Relaxed structures: Im-3m Cr(111) on Fm-3m Cu(111)

1 cell of Cr(111) on 3 of Cu(111), with [1-10] along [1-21]; the film is strained by +4.8% and +4.8% in the plane and −5.2% along its normal. The learned potential PET-MAD placed the film on the substrate, for up to three pairs of terminations. DFT then relaxed up to 6 Å on each side of the interface, with the rest of the substrate held and the rest of the film rigid, and the same atoms of each slab alone.

The interface (Cr14Cu18), relaxed in r2SCAN+rVV10:
32
Lattice="0 4.3716 0 -3.7859 -2.1858 0 0 0 35.84" pbc="T T F"
Cu -3.785 0.724 6.593
Cu -1.261 0.724 6.593
Cu -2.523 2.909 6.593
Cu -2.524 1.452 8.621
Cu 0 1.452 8.621
Cu -1.262 3.638 8.621
Cu -2.519 0.002 10.653
Cu -3.781 2.188 10.653
Cu -1.257 2.188 10.653
Cu -3.78 0.738 12.693
Cu -1.257 0.724 12.702
Cu -2.515 2.914 12.697
Cu -3.779 -0.677 14.709
Cu -2.484 1.427 14.744
Cu -1.307 -0.754 14.767
Cu -3.763 -2.138 16.546
Cu -1.202 2.154 16.911
Cu -2.402 -0.156 17.659
Cr -3.601 1.866 18.813
Cr -1.074 1.863 19.46
Cr -2.341 -0.321 20.338
Cr -3.602 1.869 21.206
Cr -1.079 1.871 22.021
Cr -2.341 -0.313 22.851
Cr -3.604 1.873 23.695
Cr -1.081 1.872 24.562
Cr -2.343 -0.313 25.369
Cr -3.605 1.872 26.177
Cr -1.081 1.872 26.984
Cr -2.343 -0.313 27.791
Cr -3.605 1.872 28.598
Cr -1.081 1.872 29.406

The strained slab of Im-3m Cr(111) alone (Cr14), relaxed in r2SCAN+rVV10:
14
Lattice="0 4.3716 0 -3.7859 -2.1858 0 0 0 24" pbc="T T F"
Cr -3.61 1.878 6.59
Cr -1.084 1.881 7.469
Cr -2.346 -0.303 8.173
Cr -3.607 1.884 9.046
Cr -1.084 1.882 9.896
Cr -2.345 -0.303 10.701
Cr -3.608 1.881 11.547
Cr -1.086 1.878 12.404
Cr -2.348 -0.307 13.211
Cr -3.61 1.878 14.018
Cr -1.086 1.878 14.825
Cr -2.348 -0.307 15.633
Cr -3.61 1.878 16.44
Cr -1.086 1.878 17.247
